Relaxed surfaces of TiBe (Pm-3m)

Miller indices refer to the conventional cell with roughly a = 2.9 Å. A slab's termination, or an adsorbate's site, needn't be the most stable one. Unless it was free, the lattice is the bulk crystal's, which may come from another functional.

A (100) slab (5 Be and 5 Ti atoms), relaxed in r2SCAN+rVV10 with the first 4 atoms held:
10
Lattice="2.9229 0 0 0 2.9229 0 0 0 27.8531" pbc="T T F"
Be 1.461 1.461 11.734
Ti 0 0 13.196
Be 1.461 1.461 14.657
Ti 0 0 16.119
Ti 0 0 7.361
Be 1.461 1.461 8.781
Ti 0 0 10.281
Be 1.461 1.461 17.598
Ti 0 0 19.13
Be 1.461 1.461 20.558

A (211) slab (13 Be and 13 Ti atoms), relaxed in r2SCAN+rVV10:
26
Lattice="4.1336 0 0 0 5.0626 0 0 0 29.0193" pbc="T T F"
Ti 0 0.06 7.394
Be 0 2.538 7.655
Be 2.067 1.049 8.395
Ti 2.067 3.521 8.464
Be 0 4.054 9.711
Ti 0 1.539 9.801
Be 2.067 2.541 10.836
Ti 2.067 5.042 10.937
Ti 0 3.39 12.121
Be 0 0.846 12.173
Ti 2.067 1.722 13.277
Be 2.067 4.247 13.355
Ti 0 0 14.51
Be 0 2.531 14.51
Be 2.067 0.815 15.664
Ti 2.067 3.34 15.743
Be 0 4.216 16.846
Ti 0 1.673 16.899
Ti 2.067 0.021 18.082
Be 2.067 2.521 18.184
Ti 0 3.524 19.219
Be 0 1.009 19.308
Ti 2.067 1.541 20.555
Be 2.067 4.014 20.624
Be 0 2.524 21.364
Ti 0 5.003 21.626

A (110) slab (8 Be and 8 Ti atoms), relaxed in r2SCAN+rVV10:
16
Lattice="2.9229 0 0 0 4.1336 0 0 0 29.1677" pbc="T T F"
Ti 0 0 7.216
Be 1.461 2.067 7.475
Be 1.461 0 9.281
Ti 0 2.067 9.466
Ti 0 0 11.444
Be 1.461 2.067 11.543
Be 1.461 0 13.503
Ti 0 2.067 13.571
Ti 0 0 15.597
Be 1.461 2.067 15.664
Be 1.461 0 17.625
Ti 0 2.067 17.724
Ti 0 0 19.702
Be 1.461 2.067 19.887
Be 1.461 0 21.692
Ti 0 2.067 21.952

A (310) slab (15 Be and 15 Ti atoms), relaxed in r2SCAN+rVV10:
30
Lattice="2.9229 0 0 0 9.2431 0 0 0 27.6403" pbc="T T F"
Be 1.461 4.328 7.326
Ti 0 0.016 7.527
Be 1.461 1.981 8.073
Ti 0 6.358 8.259
Ti 0 3.664 9.132
Be 1.461 8.238 9.238
Ti 0 0.959 10.074
Be 1.461 5.531 10.13
Be 1.461 2.791 11.051
Ti 0 7.391 11.075
Be 1.461 0.006 11.941
Ti 0 4.619 11.967
Ti 0 1.844 12.882
Be 1.461 6.458 12.913
Be 1.461 3.697 13.82
Ti 0 8.319 13.82
Be 1.461 0.937 14.727
Ti 0 5.55 14.758
Ti 0 2.775 15.673
Be 1.461 7.389 15.699
Ti 0 0.003 16.565
Be 1.461 4.604 16.589
Be 1.461 1.863 17.51
Ti 0 6.436 17.566
Be 1.461 8.4 18.402
Ti 0 3.73 18.509
Ti 0 1.036 19.381
Be 1.461 5.414 19.567
Ti 0 7.378 20.113
Be 1.461 3.067 20.315

A (210) slab (24 Be and 24 Ti atoms), relaxed in r2SCAN+rVV10:
48
Lattice="2.9229 0 0 0 13.0717 0 0 0 30.386" pbc="T T F"
Be 1.461 12.205 7.456
Ti 0 1.304 7.993
Ti 0 7.95 8.138
Be 1.461 9.956 8.454
Be 1.461 3.121 8.792
Ti 0 5.114 9.112
Ti 0 11.741 9.315
Be 1.461 0.678 9.944
Be 1.461 7.06 9.958
Ti 0 9.156 10.556
Ti 0 2.607 10.702
Be 1.461 4.64 11.13
Be 1.461 11.091 11.317
Ti 0 6.543 11.917
Ti 0 13.066 11.925
Be 1.461 8.503 12.546
Be 1.461 1.941 12.647
Ti 0 3.949 13.194
Ti 0 10.437 13.25
Be 1.461 5.893 13.899
Be 1.461 12.42 13.869
Ti 0 7.853 14.536
Ti 0 1.301 14.554
Be 1.461 3.273 15.143
Be 1.461 9.798 15.244
Ti 0 11.77 15.832
Ti 0 5.219 15.85
Be 1.461 0.651 16.517
Be 1.461 7.179 16.487
Ti 0 2.635 17.136
Ti 0 9.122 17.192
Be 1.461 11.131 17.739
Be 1.461 4.569 17.84
Ti 0 0.006 18.461
Ti 0 6.528 18.469
Be 1.461 1.98 19.069
Be 1.461 8.432 19.256
Ti 0 10.465 19.684
Ti 0 3.916 19.83
Be 1.461 6.012 20.428
Be 1.461 12.394 20.442
Ti 0 1.331 21.071
Ti 0 7.958 21.274
Be 1.461 9.951 21.594
Be 1.461 3.116 21.932
Ti 0 5.122 22.248
Ti 0 11.768 22.393
Be 1.461 0.866 22.93

A (210) slab (12 Be and 12 Ti atoms), relaxed in r2SCAN+rVV10 with the first 10 atoms held:
24
Lattice="2.9229 0 0 0 6.5358 0 0 0 29.7325" pbc="T T F"
Ti 0 0 11.925
Be 1.461 1.961 12.579
Ti 0 3.922 13.232
Be 1.461 5.882 13.886
Ti 0 1.307 14.539
Be 1.461 3.268 15.193
Ti 0 5.229 15.847
Be 1.461 0.654 16.5
Ti 0 2.614 17.154
Be 1.461 4.575 17.807
Be 1.461 5.614 7.402
Ti 0 1.27 8.132
Be 1.461 3.382 8.447
Ti 0 5.171 9.257
Be 1.461 0.599 10.035
Ti 0 2.636 10.564
Be 1.461 4.593 11.28
Ti 0 6.53 18.452
Be 1.461 1.927 19.16
Ti 0 3.921 19.747
Be 1.461 5.939 20.409
Ti 0 1.371 21.173
Be 1.461 3.355 21.719
Ti 0 5.206 22.272

A (320) slab (15 Be and 15 Ti atoms), relaxed in r2SCAN+rVV10 with the first 12 atoms held:
30
Lattice="2.9229 0 0 0 10.5387 0 0 0 26.4547" pbc="T T F"
Ti 0 7.296 10.998
Be 1.461 9.323 11.403
Ti 0 0.811 11.809
Be 1.461 2.837 12.214
Ti 0 4.864 12.619
Be 1.461 6.891 13.025
Ti 0 8.917 13.43
Be 1.461 0.405 13.835
Ti 0 2.432 14.241
Be 1.461 4.459 14.646
Ti 0 6.485 15.051
Be 1.461 8.512 15.457
Be 1.461 9.87 7.457
Ti 0 1.611 7.803
Be 1.461 3.611 8.224
Ti 0 5.669 8.558
Be 1.461 7.809 8.88
Ti 0 9.702 9.355
Be 1.461 1.213 9.803
Ti 0 3.24 10.216
Be 1.461 5.264 10.584
Ti 0 0.014 15.833
Be 1.461 1.988 16.388
Ti 0 4.039 16.621
Be 1.461 6.14 17.061
Ti 0 8.198 17.569
Be 1.461 10.226 17.782
Ti 0 1.572 18.439
Be 1.461 3.586 18.6
Ti 0 5.517 18.954
